Relaxed structures: I4/mmm Rb2HgO2(001) on Fd-3m ZnGa2O4(100)

2 cells of Rb2HgO2(001) on 1 of ZnGa2O4(100), with [110] along [011]; the film is strained by +1.8% and +1.8% in the plane and −0.7% along its normal. The learned potential PET-MAD placed the film on the substrate, for up to three pairs of terminations. DFT then relaxed up to 6 Å on each side of the interface, with the rest of the substrate held and the rest of the film rigid, and the same atoms of each slab alone.

The interface (18 Ga, 6 Hg, 48 O, 12 Rb and 9 Zn atoms), relaxed in r2SCAN+rVV10:
93
Lattice="5.8848 0 0 0 5.8848 0 0 0 53.76" pbc="T T F"
O 1.332 3.342 6.895
O 4.409 5.254 7.283
Ga 5.814 4.226 7.367
Zn 2.412 2.984 8.363
Ga 4.343 5.882 9.084
O 5.83 1.241 9.212
O 2.846 1.336 9.301
O 0.041 4.487 9.299
O 2.821 4.586 9.438
Ga 1.335 0.024 9.528
Zn 5.871 2.815 10.365
O 4.246 0.009 11.244
O 1.597 0.03 11.407
Ga 2.969 1.47 11.396
Ga 2.954 4.426 11.397
O 1.618 2.926 11.481
O 4.271 2.94 11.48
Zn 5.804 0 12.441
O 2.942 1.605 13.376
O 2.942 4.279 13.376
Ga 1.471 2.942 13.47
Ga 4.414 2.942 13.47
O 0 1.605 13.566
O 0 4.279 13.566
Zn 2.942 0 14.511
O 1.337 2.942 15.456
O 4.548 2.942 15.456
O 1.337 0 15.646
O 4.548 0 15.646
Ga 0 1.471 15.551
Ga 0 4.414 15.551
Zn 2.942 2.942 16.591
O 0 1.337 17.537
O 0 4.548 17.537
Ga 1.471 0 17.632
Ga 4.414 0 17.632
O 2.942 1.337 17.727
O 2.942 4.548 17.727
Zn 0 2.942 18.672
O 1.605 0 19.617
O 4.279 0 19.617
Ga 2.942 1.471 19.712
Ga 2.942 4.414 19.712
O 1.605 2.942 19.807
O 4.279 2.942 19.807
Zn 5.883 5.815 20.741
O 2.95 1.609 21.709
O 2.945 4.271 21.701
O 5.874 1.605 21.765
Ga 1.463 2.958 21.783
Ga 4.419 2.961 21.784
O 5.879 4.255 21.931
Zn 2.992 5.844 22.864
Ga 0.002 1.333 23.64
O 1.308 2.837 23.748
O 4.572 2.849 23.825
O 1.352 0.018 23.96
Ga 0.006 4.394 24.05
O 4.609 5.875 23.954
Zn 2.949 2.246 24.641
O 0.348 4.446 25.909
O 2.564 1.286 26.167
Ga 1.461 5.796 26.216
Rb 4.366 5.728 27.796
Rb 1.277 2.839 28.03
O 1.346 5.687 28.131
O 4.246 2.835 28.548
Hg 1.482 5.819 30.12
Hg 4.354 2.891 30.478
O 1.526 5.881 32.068
O 4.451 2.932 32.447
Rb 1.491 2.919 32.665
Rb 4.434 5.861 32.665
Rb 4.433 2.919 35.028
Rb 1.491 5.861 35.028
O 1.492 2.917 35.403
O 4.434 5.86 35.403
Hg 1.49 2.917 37.388
Hg 4.433 5.859 37.388
O 1.491 2.917 39.371
O 4.433 5.859 39.371
Rb 4.434 2.919 39.746
Rb 1.491 5.861 39.746
Rb 1.491 2.919 42.108
Rb 4.433 5.861 42.108
O 4.434 2.917 42.484
O 1.492 5.86 42.484
Hg 4.436 2.922 44.452
Hg 1.493 5.864 44.452
O 4.441 2.926 46.422
O 1.498 5.869 46.422
Rb 1.495 2.925 46.872
Rb 4.438 5.868 46.872

The strained slab of I4/mmm Rb2HgO2(001) alone (6 Hg, 12 O and 12 Rb atoms), relaxed in r2SCAN+rVV10:
30
Lattice="5.8848 0 0 0 5.8848 0 0 0 32" pbc="T T F"
Rb 1.49 2.923 6.581
Rb 4.434 5.865 6.581
O 4.434 2.925 6.966
O 1.491 5.867 6.968
Hg 4.431 2.92 8.934
Hg 1.489 5.862 8.936
O 4.427 2.914 10.901
O 1.485 5.857 10.902
Rb 1.486 2.915 11.284
Rb 4.428 5.858 11.284
Rb 4.428 2.915 13.647
Rb 1.486 5.858 13.647
O 1.487 2.914 14.022
O 4.429 5.856 14.022
Hg 1.485 2.913 16.006
Hg 4.428 5.856 16.006
O 1.486 2.913 17.99
O 4.428 5.855 17.99
Rb 4.428 2.915 18.364
Rb 1.486 5.858 18.364
Rb 1.486 2.915 20.727
Rb 4.428 5.858 20.727
O 4.429 2.914 21.102
O 1.487 5.856 21.102
Hg 4.431 2.918 23.07
Hg 1.488 5.861 23.07
O 4.436 2.923 25.04
O 1.493 5.865 25.04
Rb 1.49 2.921 25.49
Rb 4.433 5.864 25.49

The interface (18 Ga, 6 Hg, 48 O, 12 Rb and 9 Zn atoms), relaxed in r2SCAN+rVV10:
93
Lattice="5.8848 0 0 0 5.8848 0 0 0 53.76" pbc="T T F"
O 1.43 2.676 7.01
O 4.224 3.878 7.029
Ga 5.842 3.439 7.372
Zn 2.922 2.997 8.065
O 0.058 4.543 9.119
O 5.827 1.24 9.167
O 2.95 1.308 9.292
Ga 4.431 5.833 9.316
Ga 1.42 0.058 9.37
O 2.896 4.616 9.374
Zn 0.006 2.873 10.296
O 1.605 0.027 11.303
Ga 2.963 1.48 11.328
Ga 2.927 4.418 11.347
O 4.273 5.873 11.275
O 1.61 2.937 11.425
O 4.279 2.945 11.422
Zn 5.872 0.001 12.411
O 2.942 1.605 13.323
O 2.942 4.279 13.323
Ga 1.471 2.942 13.418
Ga 4.414 2.942 13.418
O 0 1.605 13.513
O 0 4.279 13.513
Zn 2.942 0 14.459
O 1.337 2.942 15.404
O 4.548 2.942 15.404
Ga 0 1.471 15.499
Ga 0 4.414 15.499
O 1.337 0 15.594
O 4.548 0 15.594
Zn 2.942 2.942 16.539
O 0 1.337 17.484
O 0 4.548 17.484
Ga 1.471 0 17.579
Ga 4.414 0 17.579
O 2.942 1.337 17.674
O 2.942 4.548 17.674
Zn 0 2.942 18.62
O 1.605 0 19.565
O 4.279 0 19.565
Ga 2.942 1.471 19.66
Ga 2.942 4.414 19.66
O 1.605 2.942 19.755
O 4.279 2.942 19.755
Zn 5.884 -0.001 20.664
O 2.937 1.594 21.671
Ga 1.486 2.942 21.736
Ga 4.409 2.942 21.722
O 2.937 4.29 21.671
O 0.026 1.609 21.766
O 0.026 4.275 21.765
Zn 2.936 0 22.919
Ga 5.849 1.424 23.694
O 1.254 2.941 23.739
O 4.603 2.942 23.686
Ga 5.85 4.459 23.694
O 4.643 5.883 23.813
O 1.272 5.884 24.148
Zn 2.961 2.941 24.817
O 3.079 1.496 25.958
O 3.072 4.379 25.966
Ga 2.183 5.882 26.032
O 1.429 0.01 27.787
Rb 4.663 5.884 27.755
Rb 1.968 2.933 27.973
O 4.958 2.97 28.446
Hg 1.625 5.851 29.792
Hg 4.81 2.905 30.363
O 1.734 5.816 31.746
O 4.66 2.855 32.327
Rb 1.748 2.877 32.49
Rb 4.69 5.819 32.49
Rb 4.689 2.877 34.853
Rb 1.747 5.819 34.853
O 1.748 2.875 35.228
O 4.69 5.818 35.228
Hg 1.747 2.875 37.212
Hg 4.689 5.817 37.212
O 1.747 2.874 39.196
O 4.689 5.817 39.196
Rb 4.69 2.877 39.57
Rb 1.748 5.819 39.57
Rb 1.747 2.877 41.933
Rb 4.689 5.819 41.933
O 4.69 2.875 42.308
O 1.748 5.818 42.308
Hg 4.692 2.88 44.276
Hg 1.75 5.822 44.276
O 4.697 2.884 46.246
O 1.755 5.827 46.246
Rb 1.752 2.883 46.696
Rb 4.694 5.825 46.696
